Relaxed structures from a DFT study of an adlayer of CHC on Mo(111)

They can include metastable forms and reference structures, such as a clean host or a free molecule. Learned potentials proposed many of the starting structures, and made any amorphous part.

A slab (C34H17Mo84), relaxed in rev-vdW-DF2 with the first 42 atoms held:
135
Lattice="11.7814 0 0 -5.8907 10.203 0 0 0 27.5" pbc="T T F"
Mo 9.257 0.486 6
Mo 1.683 1.943 6
Mo 5.891 3.401 6
Mo -1.683 4.859 6
Mo 2.525 6.316 6
Mo 6.732 7.774 6
Mo -0.841 9.231 6
Mo 6.732 0.972 6.909
Mo -0.841 2.429 6.909
Mo 3.366 3.887 6.909
Mo 7.574 5.344 6.909
Mo 0 6.802 6.909
Mo 4.208 8.26 6.909
Mo -3.366 9.717 6.909
Mo 0 0 7.818
Mo 4.208 1.458 7.818
Mo 8.415 2.915 7.818
Mo 0.842 4.373 7.818
Mo 5.049 5.83 7.818
Mo -2.525 7.288 7.818
Mo 1.683 8.745 7.818
Mo 9.257 0.486 8.727
Mo 1.683 1.943 8.727
Mo 5.891 3.401 8.727
Mo -1.683 4.859 8.727
Mo 2.525 6.316 8.727
Mo 6.732 7.774 8.727
Mo -0.841 9.231 8.727
Mo 6.732 0.972 9.636
Mo -0.841 2.429 9.636
Mo 3.366 3.887 9.636
Mo 7.574 5.344 9.636
Mo 0 6.802 9.636
Mo 4.208 8.26 9.636
Mo -3.366 9.717 9.636
Mo 0 0 10.545
Mo 4.208 1.458 10.545
Mo 8.415 2.915 10.545
Mo 0.842 4.373 10.545
Mo 5.049 5.83 10.545
Mo -2.525 7.288 10.545
Mo 1.683 8.745 10.545
Mo 9.252 0.49 11.437
Mo 1.68 1.935 11.439
Mo -1.684 4.852 11.446
Mo 2.521 6.331 11.424
Mo 5.872 3.405 11.455
Mo 6.748 7.776 11.466
Mo -0.832 9.228 11.462
Mo -0.838 2.404 12.339
Mo 6.72 1.001 12.408
Mo 3.345 3.875 12.374
Mo 7.569 5.357 12.394
Mo 0.006 6.754 12.351
Mo 4.241 8.301 12.399
Mo -3.35 9.711 12.392
Mo -5.864 10.195 13.244
Mo 4.171 1.465 13.287
Mo 8.405 2.922 13.25
Mo 0.818 4.326 13.255
Mo 5.035 5.85 13.255
Mo -2.494 7.284 13.301
Mo 1.674 8.773 13.277
Mo 2.545 6.415 14.072
Mo -0.754 9.123 14.12
Mo 9.248 0.516 14.217
Mo 1.656 1.878 14.248
Mo 5.789 3.463 14.243
Mo -1.681 4.761 14.24
Mo 6.788 7.893 14.284
Mo -0.892 2.333 15.043
Mo 7.588 5.451 14.999
Mo 3.136 4.03 15.136
Mo -0.001 6.681 15.07
Mo 4.075 8.29 15.099
Mo 6.623 1.014 15.162
Mo -3.087 9.769 15.261
C -1.105 10.19 15.923
C 1.893 5.858 15.951
C 6.411 4.185 16.139
Mo 5.103 5.865 16.095
C 8.41 0.789 16.203
C 2.024 2.619 16.238
C 5.856 7.975 16.218
Mo 5.896 10.127 16.162
Mo 0.657 4.122 16.316
C -2.602 4.928 16.26
C -1.239 5.31 16.328
C 1.941 1.194 16.369
C 6.126 2.813 16.369
Mo 8.323 2.989 16.358
C 2.754 6.933 16.426
C 6.899 7.025 16.431
C 3.543 10.018 16.355
Mo 4.057 1.962 16.46
Mo -2.406 7.124 16.577
Mo 1.638 8.891 16.553
C 5.761 0.044 16.904
C -0.297 7.548 16.948
C 10.114 2.621 17.042
C 3.954 4.26 17.006
C -2.968 9.152 17.18
H 1.457 0.894 17.338
C -0.41 2.314 17.284
H -0.756 5.014 17.335
H 4.159 10.18 17.298
H 5.662 2.628 17.411
H 3.3 6.741 17.38
H 7.446 7.097 17.412
H 5.674 0.394 17.941
C 4.546 4.944 17.939
C 0.468 7.784 17.971
H 0.093 2.001 18.203
C 6.001 9.596 18.192
C 1.124 4.555 18.294
C -2.668 8.707 18.31
C 7.832 2.959 18.382
C 3.68 1.819 18.486
C -2.37 6.318 18.493
C 2.228 9.393 18.459
H 4.85 4.882 18.981
H 0.486 7.648 19.045
H -2.499 8.635 19.366
C 5.954 9.29 19.379
C 7.39 2.899 19.526
C 1.417 4.843 19.451
C -2.293 5.695 19.547
C 2.601 9.805 19.556
C 3.406 1.736 19.68
H -2.236 5.094 20.431
H 5.936 9.013 20.414
H 7.016 2.843 20.529
H 1.687 5.09 20.459
H 2.959 10.2 20.485
H 3.16 1.655 20.72

A slab (C34H17Mo84), relaxed in rev-vdW-DF2 with the first 42 atoms held:
135
Lattice="11.7814 0 0 -5.8907 10.203 0 0 0 27.5" pbc="T T F"
Mo 9.257 0.486 6
Mo 1.683 1.943 6
Mo 5.891 3.401 6
Mo -1.683 4.859 6
Mo 2.525 6.316 6
Mo 6.732 7.774 6
Mo -0.841 9.231 6
Mo 6.732 0.972 6.909
Mo -0.841 2.429 6.909
Mo 3.366 3.887 6.909
Mo 7.574 5.344 6.909
Mo 0 6.802 6.909
Mo 4.208 8.26 6.909
Mo -3.366 9.717 6.909
Mo 0 0 7.818
Mo 4.208 1.458 7.818
Mo 8.415 2.915 7.818
Mo 0.842 4.373 7.818
Mo 5.049 5.83 7.818
Mo -2.525 7.288 7.818
Mo 1.683 8.745 7.818
Mo 9.257 0.486 8.727
Mo 1.683 1.943 8.727
Mo 5.891 3.401 8.727
Mo -1.683 4.859 8.727
Mo 2.525 6.316 8.727
Mo 6.732 7.774 8.727
Mo -0.841 9.231 8.727
Mo 6.732 0.972 9.636
Mo -0.841 2.429 9.636
Mo 3.366 3.887 9.636
Mo 7.574 5.344 9.636
Mo 0 6.802 9.636
Mo 4.208 8.26 9.636
Mo -3.366 9.717 9.636
Mo 0 0 10.545
Mo 4.208 1.458 10.545
Mo 8.415 2.915 10.545
Mo 0.842 4.373 10.545
Mo 5.049 5.83 10.545
Mo -2.525 7.288 10.545
Mo 1.683 8.745 10.545
Mo 9.25 0.497 11.404
Mo 2.517 6.309 11.426
Mo 6.759 7.775 11.426
Mo 1.677 1.94 11.45
Mo 5.883 3.405 11.467
Mo -1.681 4.851 11.472
Mo -0.851 9.234 11.459
Mo 6.695 1.015 12.391
Mo -0.84 2.408 12.396
Mo 3.349 3.859 12.371
Mo 7.592 5.358 12.426
Mo 0.004 6.762 12.378
Mo 4.226 8.267 12.361
Mo -3.356 9.714 12.402
Mo 0.005 0.01 13.22
Mo 5.046 5.851 13.232
Mo 1.653 8.739 13.208
Mo 4.158 1.46 13.317
Mo 8.42 2.938 13.305
Mo 0.811 4.312 13.281
Mo -2.467 7.303 13.345
Mo 9.187 0.385 14.014
Mo 2.581 6.42 14.051
Mo 6.686 7.877 14.133
Mo -0.743 9.173 14.127
Mo 1.587 1.859 14.299
Mo 5.829 3.505 14.252
Mo -1.62 4.739 14.279
Mo 6.746 1.125 15.121
Mo 3.186 4.02 15.097
Mo 7.687 5.592 15.088
Mo 0.078 6.731 15.099
Mo 4.188 8.299 15.129
Mo -1.069 2.132 15.264
Mo -3.008 9.653 15.49
C 4.948 0.067 15.936
C 8.687 1.056 16.006
C 2.001 5.846 15.953
Mo 5.08 5.862 15.987
C -4.181 7.82 16.027
C 2.063 2.623 16.23
C 6.476 4.295 16.151
Mo 1.717 8.921 16.194
Mo -5.665 9.975 16.179
C 9.632 0.012 16.275
Mo 0.7 4.134 16.283
C -2.509 5.056 16.32
C -1.13 5.401 16.326
C 6.175 7.812 16.342
C 1.974 1.207 16.391
Mo 4.094 1.983 16.445
C 6.202 2.887 16.351
C 2.865 6.92 16.448
Mo 8.381 3.166 16.493
Mo -2.226 7.247 16.774
C 5.997 0.027 16.864
C 3.983 4.229 16.988
C 0.098 7.736 16.974
C -1.596 2.861 17.228
H 10.073 0.04 17.305
H 1.416 0.968 17.348
H -0.615 5.078 17.311
H 5.944 7.181 17.285
C -0.342 2.545 17.447
H 5.715 2.671 17.372
H 3.096 6.916 17.527
C -2.726 9.331 17.468
H 5.961 0.363 17.909
C 4.509 4.978 17.889
C -0.528 7.393 18.077
C 1.208 4.626 18.248
C 2.154 9.032 18.219
C 6.038 9.642 18.236
H 0.141 2.078 18.307
C -3.211 6.407 18.413
C 3.792 1.889 18.487
C 7.844 2.785 18.458
C -2.471 8.823 18.576
H 4.823 5.07 18.922
H -0.305 7.379 19.142
C 1.462 4.958 19.401
C 7.958 5.943 19.367
C 2.462 9.148 19.402
C 5.956 9.462 19.447
C 7.421 2.452 19.563
H -2.409 8.639 19.631
C 3.554 1.871 19.691
H 7.443 5.468 20.178
H 1.708 5.251 20.402
H 2.743 9.281 20.428
H 7.057 2.164 20.529
H 5.902 9.309 20.506
H 3.34 1.839 20.741

A slab (C34H17Mo84), relaxed in rev-vdW-DF2 with the first 42 atoms held:
135
Lattice="11.7814 0 0 -5.8907 10.203 0 0 0 27.5" pbc="T T F"
Mo 9.257 0.486 6
Mo 1.683 1.943 6
Mo 5.891 3.401 6
Mo -1.683 4.859 6
Mo 2.525 6.316 6
Mo 6.732 7.774 6
Mo -0.841 9.231 6
Mo 6.732 0.972 6.909
Mo -0.841 2.429 6.909
Mo 3.366 3.887 6.909
Mo 7.574 5.344 6.909
Mo 0 6.802 6.909
Mo 4.208 8.26 6.909
Mo -3.366 9.717 6.909
Mo 0 0 7.818
Mo 4.208 1.458 7.818
Mo 8.415 2.915 7.818
Mo 0.842 4.373 7.818
Mo 5.049 5.83 7.818
Mo -2.525 7.288 7.818
Mo 1.683 8.745 7.818
Mo 9.257 0.486 8.727
Mo 1.683 1.943 8.727
Mo 5.891 3.401 8.727
Mo -1.683 4.859 8.727
Mo 2.525 6.316 8.727
Mo 6.732 7.774 8.727
Mo -0.841 9.231 8.727
Mo 6.732 0.972 9.636
Mo -0.841 2.429 9.636
Mo 3.366 3.887 9.636
Mo 7.574 5.344 9.636
Mo 0 6.802 9.636
Mo 4.208 8.26 9.636
Mo -3.366 9.717 9.636
Mo 0 0 10.545
Mo 4.208 1.458 10.545
Mo 8.415 2.915 10.545
Mo 0.842 4.373 10.545
Mo 5.049 5.83 10.545
Mo -2.525 7.288 10.545
Mo 1.683 8.745 10.545
Mo 9.261 0.494 11.442
Mo 1.688 1.939 11.445
Mo -1.677 4.856 11.447
Mo 2.524 6.326 11.426
Mo 5.871 3.399 11.454
Mo 6.748 7.77 11.454
Mo -0.848 9.232 11.453
Mo -0.835 2.403 12.319
Mo 6.721 1.003 12.414
Mo 3.336 3.887 12.373
Mo 7.58 5.349 12.358
Mo 0.016 6.767 12.386
Mo 4.244 8.29 12.418
Mo -3.353 9.688 12.438
Mo 0.011 0.004 13.247
Mo 1.673 8.775 13.23
Mo 4.164 1.488 13.274
Mo 8.418 2.925 13.256
Mo 0.823 4.34 13.257
Mo 5.034 5.829 13.259
Mo -2.476 7.261 13.34
Mo 2.55 6.456 14.11
Mo -0.758 9.155 14.111
Mo 9.236 0.494 14.23
Mo 1.656 1.873 14.247
Mo 5.784 3.443 14.23
Mo -1.623 4.77 14.223
Mo 6.765 7.812 14.246
Mo 7.646 5.364 14.937
Mo -0.877 2.323 14.999
Mo 6.571 1.022 15.1
Mo 3.152 4.046 15.129
Mo 4.193 8.293 15.102
Mo -0.021 6.733 15.152
Mo -3.09 9.767 15.231
C 1.884 5.829 15.981
Mo 5.149 5.817 16.044
C -1.054 10.163 16.011
C 6.453 4.188 16.143
C 8.29 0.636 16.208
C 2.026 2.599 16.23
C -2.599 4.968 16.249
C -4.381 8.449 16.23
Mo 1.608 8.737 16.244
C 6.178 2.801 16.345
Mo 8.368 2.953 16.308
Mo 0.67 4.108 16.325
C -1.259 5.392 16.342
Mo -5.849 10.176 16.325
C 2.035 1.185 16.433
Mo 4.115 1.941 16.383
C 2.784 6.888 16.394
C 6.051 7.936 16.355
C 3.495 9.942 16.377
Mo -2.55 7.272 16.481
C 10.137 2.493 16.967
C 3.986 4.184 17.001
C -0.481 7.951 17.035
C -0.481 9.396 17.092
C -0.427 2.008 17.217
H -0.785 4.964 17.301
H 5.966 7.294 17.305
H 1.659 0.826 17.433
H 5.711 2.546 17.377
H 3.319 6.739 17.356
H 4.032 10.077 17.361
C 4.555 4.907 17.906
H 0.174 2.172 18.121
C -3.605 6.643 18.123
H -0.388 9.86 18.083
C -0.923 7.276 18.232
C 7.932 2.866 18.346
C 1.104 4.432 18.328
C 1.993 8.678 18.277
C 3.941 1.674 18.425
C 6.009 9.778 18.37
H -0.549 6.278 18.468
H 4.884 4.918 18.94
C 7.552 6.259 19.111
C -1.287 7.991 19.399
C 7.576 2.727 19.512
C 1.354 4.664 19.507
C 2.288 8.675 19.469
C 3.727 1.583 19.63
C 6.103 9.51 19.563
H 7.063 5.923 20.002
C -1.573 8.544 20.442
H 7.29 2.591 20.536
H 1.571 4.879 20.534
H 2.515 8.697 20.516
H 6.193 9.263 20.602
H 3.533 1.489 20.679
H -1.827 9.037 21.356

A slab (C34H17Mo84), relaxed in rev-vdW-DF2 with the first 42 atoms held:
135
Lattice="11.7814 0 0 -5.8907 10.203 0 0 0 27.5" pbc="T T F"
Mo 9.257 0.486 6
Mo 1.683 1.943 6
Mo 5.891 3.401 6
Mo -1.683 4.859 6
Mo 2.525 6.316 6
Mo 6.732 7.774 6
Mo -0.841 9.231 6
Mo 6.732 0.972 6.909
Mo -0.841 2.429 6.909
Mo 3.366 3.887 6.909
Mo 7.574 5.344 6.909
Mo 0 6.802 6.909
Mo 4.208 8.26 6.909
Mo -3.366 9.717 6.909
Mo 0 0 7.818
Mo 4.208 1.458 7.818
Mo 8.415 2.915 7.818
Mo 0.842 4.373 7.818
Mo 5.049 5.83 7.818
Mo -2.525 7.288 7.818
Mo 1.683 8.745 7.818
Mo 9.257 0.486 8.727
Mo 1.683 1.943 8.727
Mo 5.891 3.401 8.727
Mo -1.683 4.859 8.727
Mo 2.525 6.316 8.727
Mo 6.732 7.774 8.727
Mo -0.841 9.231 8.727
Mo 6.732 0.972 9.636
Mo -0.841 2.429 9.636
Mo 3.366 3.887 9.636
Mo 7.574 5.344 9.636
Mo 0 6.802 9.636
Mo 4.208 8.26 9.636
Mo -3.366 9.717 9.636
Mo 0 0 10.545
Mo 4.208 1.458 10.545
Mo 8.415 2.915 10.545
Mo 0.842 4.373 10.545
Mo 5.049 5.83 10.545
Mo -2.525 7.288 10.545
Mo 1.683 8.745 10.545
Mo 9.251 0.502 11.416
Mo 2.518 6.303 11.412
Mo 6.751 7.785 11.43
Mo 1.67 1.931 11.454
Mo 5.892 3.413 11.462
Mo -1.682 4.863 11.465
Mo -0.834 9.231 11.47
Mo 3.361 3.832 12.32
Mo 4.19 8.242 12.344
Mo 6.7 1.01 12.388
Mo -0.86 2.417 12.401
Mo 7.592 5.375 12.424
Mo 0.006 6.756 12.388
Mo -3.356 9.718 12.401
Mo 11.753 0.015 13.234
Mo 5.037 5.87 13.232
Mo 1.683 8.723 13.231
Mo 4.176 1.45 13.3
Mo 8.432 2.959 13.313
Mo 0.806 4.322 13.292
Mo -2.458 7.328 13.343
Mo 9.158 0.393 14.037
Mo 2.56 6.242 14.045
Mo 6.653 7.906 14.131
Mo 5.853 3.539 14.237
Mo -0.711 9.169 14.152
Mo 1.584 1.871 14.273
Mo -1.62 4.817 14.275
Mo 3.289 3.935 15.025
Mo 6.74 1.191 15.137
Mo 7.672 5.659 15.095
Mo 4.148 8.364 15.145
Mo 0.186 6.918 15.226
Mo -1.079 2.166 15.278
Mo -3.047 9.673 15.443
C 4.885 0.164 15.858
C 2.315 7.118 15.88
C 8.686 1.168 16.004
Mo 5.007 5.935 16.003
C -4.188 7.849 16.009
Mo 0.688 4.15 16.102
C 6.447 4.377 16.127
C 2.058 2.655 16.197
Mo -5.667 10.049 16.198
C 9.658 0.138 16.302
C -2.482 5.145 16.309
C -1.09 5.494 16.273
C 6.175 7.872 16.336
C 1.95 1.238 16.374
C 6.197 2.973 16.367
Mo 1.665 9.153 16.432
Mo 4.044 1.978 16.499
Mo 8.383 3.269 16.502
Mo -2.236 7.306 16.794
C 3.245 7.388 16.849
C 5.878 0.194 16.861
C 3.862 4.358 16.927
C 0.072 7.869 17.125
C -1.595 2.959 17.235
H -0.553 5.106 17.221
H 1.382 1.007 17.34
H 5.929 7.26 17.28
H 10.022 0.132 17.356
C -0.328 2.671 17.418
H 5.684 2.805 17.373
C -2.776 9.39 17.433
H 5.76 0.59 17.882
C 4.414 5.038 17.867
H 3.232 7.433 17.937
C 1.272 4.822 18.009
C -0.603 7.458 18.174
C 5.958 9.697 18.25
H 0.196 2.241 18.274
C -3.263 6.504 18.42
C 3.672 1.982 18.532
C 7.828 2.993 18.474
C 1.966 9.426 18.461
C -2.538 8.922 18.563
H 4.638 5.137 18.922
C 1.463 5.179 19.169
H -0.439 7.385 19.247
C 7.865 6.09 19.371
C 5.809 9.511 19.454
C 7.376 2.716 19.582
H -2.502 8.769 19.624
C 3.39 1.997 19.727
C 2.183 9.614 19.654
H 1.675 5.511 20.166
H 7.312 5.66 20.18
H 6.984 2.474 20.549
H 5.692 9.359 20.508
H 2.395 9.813 20.686
H 3.141 2.003 20.769
